Relaxed structures: I4/mcm Ta2B(101) on Fm-3m Li2Te(111)

5 cells of Ta2B(101) on 6 of Li2Te(111), with [1-3-1] along [10-1]; the film is strained by +4.0% and −3.4% in the plane and +0.1% along its normal. The learned potential PET-MAD placed the film on the substrate, for up to three pairs of terminations. DFT then relaxed up to 6 Å on each side of the interface, with the rest of the substrate held and the rest of the film rigid, and the same atoms of each slab alone.

The interface (35 B, 60 Li, 70 Ta and 30 Te atoms), relaxed in r2SCAN+rVV10:
195
Lattice="-9.1698 0 0 2.2925 -11.9119 0 0 0 43.2" pbc="T T F"
Li -4.578 -10.585 6.708
Li 0.007 -10.585 6.708
Li -6.871 -6.615 6.708
Li -2.286 -6.615 6.708
Li -4.578 -2.644 6.708
Li 0.007 -2.644 6.708
Te -6.872 -9.263 7.376
Te -2.287 -9.263 7.376
Te -4.58 -5.293 7.376
Te 0.005 -5.293 7.376
Te -6.872 -1.322 7.376
Te -2.288 -1.322 7.376
Li -6.87 -11.907 8.341
Li -2.285 -11.907 8.341
Li -4.577 -7.937 8.341
Li 0.007 -7.937 8.341
Li -6.87 -3.966 8.341
Li -2.285 -3.966 8.341
Li -6.878 -9.266 10.187
Li -2.293 -9.266 10.187
Li -4.586 -5.295 10.187
Li -0.001 -5.295 10.187
Li -6.878 -1.324 10.187
Li -2.293 -1.324 10.187
Te -4.585 -7.941 11.125
Te 0 -7.941 11.125
Te -6.877 -3.971 11.125
Te -2.292 -3.971 11.125
Te -4.585 0 11.125
Te 0 0 11.125
Li -4.585 -10.588 12.061
Li 0 -10.588 12.061
Li -6.877 -6.618 12.061
Li -2.292 -6.618 12.061
Li -4.585 -2.647 12.061
Li 0 -2.647 12.061
Li -4.585 -7.941 13.932
Li 0 -7.941 13.932
Li -6.877 -3.971 13.932
Li -2.292 -3.971 13.932
Li -4.585 0 13.932
Li 0 0 13.932
Te -4.585 -10.588 14.868
Te 0 -10.588 14.868
Te -6.877 -6.618 14.868
Te -2.292 -6.618 14.868
Te -4.585 -2.647 14.868
Te 0 -2.647 14.868
Li -6.877 -9.265 15.804
Li -2.292 -9.265 15.804
Li -4.585 -5.294 15.804
Li 0 -5.294 15.804
Li -6.877 -1.323 15.804
Li -2.292 -1.323 15.804
Li -4.585 -10.588 17.676
Li 0 -10.588 17.676
Li -6.877 -6.618 17.676
Li -2.292 -6.618 17.676
Li -4.585 -2.647 17.676
Li 0 -2.647 17.676
Te -6.834 -1.304 18.505
Te -6.86 -9.266 18.627
Te -2.341 -9.271 18.648
Te -0.056 -5.293 18.59
Te -2.208 -1.352 18.597
Te -4.646 -5.301 18.683
Li -0.025 -7.955 19.439
Li -6.737 -11.883 19.454
Li -6.981 -3.931 19.461
Li -4.49 -0.027 19.455
Li -4.609 -7.937 19.659
Li -2.382 -4.036 19.715
Li -6.754 -1.153 21.155
Li -2.009 -0.589 21.167
Li -0.165 -5.372 21.419
Li -6.835 -9.246 21.496
Li -2.384 -9.445 21.562
Li -5.039 -5.477 21.55
Te 0.019 -8.049 22.137
Te -7.236 -3.643 22.179
Te -4.327 -0.145 22.204
Te -6.555 -11.809 22.478
Te -2.552 -4.608 22.559
Li -4.527 -2.81 22.75
Te -4.837 -7.994 22.867
Li -2.271 -7.227 23.23
Li -1.11 -2.406 23.198
Li 0.396 -10.531 23.654
Li -7.557 -5.94 23.663
Li -6.661 -1.044 23.809
Ta -5.088 -10.349 24.923
Ta -4.145 -5.721 24.925
Ta -3.36 -0.926 24.949
Ta -0.026 -8.043 24.974
Ta -8.188 -3.414 24.962
Ta -1.326 -5.205 25.416
Ta -0.35 -0.56 25.387
Ta -2.23 -10.01 25.484
B 1.771 -9.712 25.482
Ta -6.299 -7.691 25.496
B -2.316 -7.33 25.486
B -6.411 -5.025 25.508
B -1.411 -2.576 25.46
B -5.602 -0.118 25.523
Ta -5.397 -2.934 25.562
Ta 0.093 -10.712 26.707
Ta 1.01 -5.948 26.74
Ta -4.02 -8.295 26.778
Ta -3.105 -3.525 26.772
Ta -7.252 -1.163 26.752
B -3.831 -10.938 26.922
B 1.239 -8.587 26.935
B -2.869 -6.183 26.895
B -1.96 -1.42 26.892
B -7.016 -3.872 26.952
Ta -6.154 -10.162 27.411
Ta -1.105 -7.763 27.439
Ta -5.206 -5.402 27.447
Ta -0.179 -3.01 27.42
Ta -4.326 -0.618 27.432
Ta -2.269 -9.943 28.595
Ta -6.393 -7.562 28.594
Ta -1.346 -5.172 28.589
Ta -5.488 -2.8 28.603
Ta -0.431 -0.413 28.587
B -0.447 -11.591 28.985
B -4.58 -9.209 28.999
B 0.469 -6.826 28.997
B -3.655 -4.431 29.01
B -7.788 -2.067 28.998
Ta -4.449 -11.789 29.227
Ta 0.598 -9.414 29.214
Ta -3.519 -7.022 29.227
Ta -7.654 -4.654 29.223
Ta -2.604 -2.249 29.218
Ta -6.269 -10.04 30.48
Ta -1.226 -7.657 30.48
Ta -5.352 -5.275 30.48
Ta -0.309 -2.893 30.48
Ta -4.435 -0.51 30.48
B -1.109 -10.183 30.782
B -5.236 -7.801 30.782
B -0.192 -5.419 30.782
B -4.319 -3.036 30.782
B -8.445 -0.654 30.782
Ta 0.681 -11.91 31.098
Ta -3.445 -9.528 31.098
Ta -7.571 -7.145 31.098
Ta -2.528 -4.763 31.098
Ta -6.654 -2.381 31.098
Ta -4.467 -11.728 32.351
Ta 0.577 -9.346 32.351
Ta -3.55 -6.963 32.351
Ta -7.676 -4.581 32.351
Ta -2.633 -2.199 32.351
B -6.78 -11.127 32.568
B -1.736 -8.745 32.568
B -5.863 -6.362 32.568
B -0.819 -3.98 32.568
B -4.946 -1.597 32.568
Ta -1.683 -11.222 32.961
Ta -5.809 -8.839 32.961
Ta -0.766 -6.457 32.961
Ta -4.893 -4.074 32.961
Ta 0.151 -1.692 32.961
Ta 0.671 -11.725 34.173
Ta -3.456 -9.342 34.173
Ta -7.582 -6.96 34.173
Ta -2.539 -4.578 34.173
Ta -6.665 -2.195 34.173
B -3.428 -11.763 34.604
B 1.615 -9.381 34.604
B -2.511 -6.998 34.604
B -6.637 -4.616 34.604
B -1.594 -2.233 34.604
Ta -5.769 -11.276 34.825
Ta -0.725 -8.893 34.825
Ta -4.852 -6.511 34.825
Ta 0.192 -4.128 34.825
Ta -3.935 -1.746 34.825
Ta -1.702 -11.174 36.062
B -3.934 -10.584 36.141
Ta -5.829 -8.792 36.062
B 1.109 -8.201 36.141
Ta -0.785 -6.409 36.062
B -3.017 -5.819 36.141
Ta -4.912 -4.027 36.062
B -7.144 -3.436 36.141
Ta 0.132 -1.645 36.062
B -2.1 -1.054 36.141
Ta 1.092 -10.602 36.572
Ta -3.034 -8.219 36.572
Ta -7.161 -5.837 36.572
Ta -2.117 -3.455 36.572
Ta -6.244 -1.072 36.572

The strained slab of I4/mcm Ta2B(101) alone (35 B and 70 Ta atoms), relaxed in r2SCAN+rVV10:
105
Lattice="-9.1698 0 0 2.2925 -11.9119 0 0 0 25.6" pbc="T T F"
Ta -5.066 -10.509 7.01
Ta -0.022 -8.127 7.01
Ta -4.149 -5.745 7.01
Ta -8.275 -3.362 7.01
Ta -3.232 -0.98 7.01
Ta -2.247 -10.025 7.529
B 1.752 -9.701 7.484
Ta -6.374 -7.643 7.528
B -2.374 -7.319 7.484
Ta -1.331 -5.26 7.528
B -6.5 -4.936 7.484
Ta -5.457 -2.878 7.528
B -1.457 -2.554 7.484
Ta -0.414 -0.495 7.528
B -5.584 -0.171 7.484
Ta 0.075 -10.701 8.758
Ta -4.052 -8.319 8.758
Ta 0.992 -5.936 8.758
Ta -3.135 -3.554 8.758
Ta -7.261 -1.171 8.758
B -3.819 -10.97 8.968
B 1.224 -8.588 8.968
B -2.902 -6.205 8.969
B -7.028 -3.823 8.968
B -1.985 -1.441 8.968
Ta -6.156 -10.166 9.427
Ta -1.113 -7.784 9.427
Ta -5.239 -5.402 9.427
Ta -0.196 -3.019 9.427
Ta -4.322 -0.637 9.426
Ta -2.285 -9.946 10.611
Ta -6.411 -7.564 10.611
Ta -1.368 -5.181 10.611
Ta -5.494 -2.799 10.611
Ta -0.451 -0.416 10.611
B -0.465 -11.598 11.012
B -4.591 -9.215 11.012
B 0.452 -6.833 11.012
B -3.674 -4.451 11.012
B -7.801 -2.068 11.012
Ta -4.459 -11.798 11.241
Ta 0.584 -9.415 11.241
Ta -3.542 -7.033 11.241
Ta -7.668 -4.651 11.241
Ta -2.625 -2.268 11.241
Ta -6.284 -10.046 12.497
Ta -1.24 -7.664 12.497
Ta -5.367 -5.282 12.497
Ta -0.323 -2.899 12.497
Ta -4.45 -0.517 12.497
B -1.124 -10.19 12.799
B -5.25 -7.808 12.799
B -0.207 -5.425 12.799
B -4.333 -3.043 12.799
B -8.46 -0.66 12.799
Ta -3.459 -9.534 13.115
Ta -7.586 -7.152 13.115
Ta -2.543 -4.769 13.115
Ta -6.669 -2.387 13.115
Ta -1.626 -0.005 13.115
Ta -4.481 -11.735 14.368
Ta 0.562 -9.352 14.368
Ta -3.564 -6.97 14.368
Ta -7.69 -4.588 14.368
Ta -2.647 -2.205 14.368
B -6.794 -11.134 14.584
B -1.751 -8.751 14.584
B -5.877 -6.369 14.584
B -0.834 -3.986 14.584
B -4.96 -1.604 14.584
Ta -1.698 -11.228 14.978
Ta -5.824 -8.846 14.978
Ta -0.781 -6.463 14.978
Ta -4.907 -4.081 14.978
Ta 0.136 -1.699 14.978
Ta 0.656 -11.731 16.19
Ta -3.47 -9.349 16.19
Ta -7.596 -6.967 16.19
Ta -2.553 -4.584 16.19
Ta -6.679 -2.202 16.19
B -3.443 -11.77 16.621
B 1.601 -9.387 16.621
B -2.526 -7.005 16.621
B -6.652 -4.622 16.621
B -1.609 -2.24 16.621
Ta -5.783 -11.282 16.842
Ta -0.74 -8.9 16.842
Ta -4.866 -6.518 16.842
Ta 0.177 -4.135 16.842
Ta -3.949 -1.753 16.842
Ta -1.717 -11.181 18.079
Ta -5.843 -8.798 18.079
Ta -0.8 -6.416 18.079
Ta -4.926 -4.034 18.079
Ta 0.117 -1.651 18.079
B -3.949 -10.59 18.158
B 1.095 -8.208 18.158
B -3.032 -5.825 18.158
B -7.158 -3.443 18.158
B -2.115 -1.06 18.158
Ta 1.078 -10.608 18.588
Ta -3.049 -8.226 18.588
Ta -7.175 -5.844 18.588
Ta -2.132 -3.461 18.588
Ta -6.258 -1.079 18.588
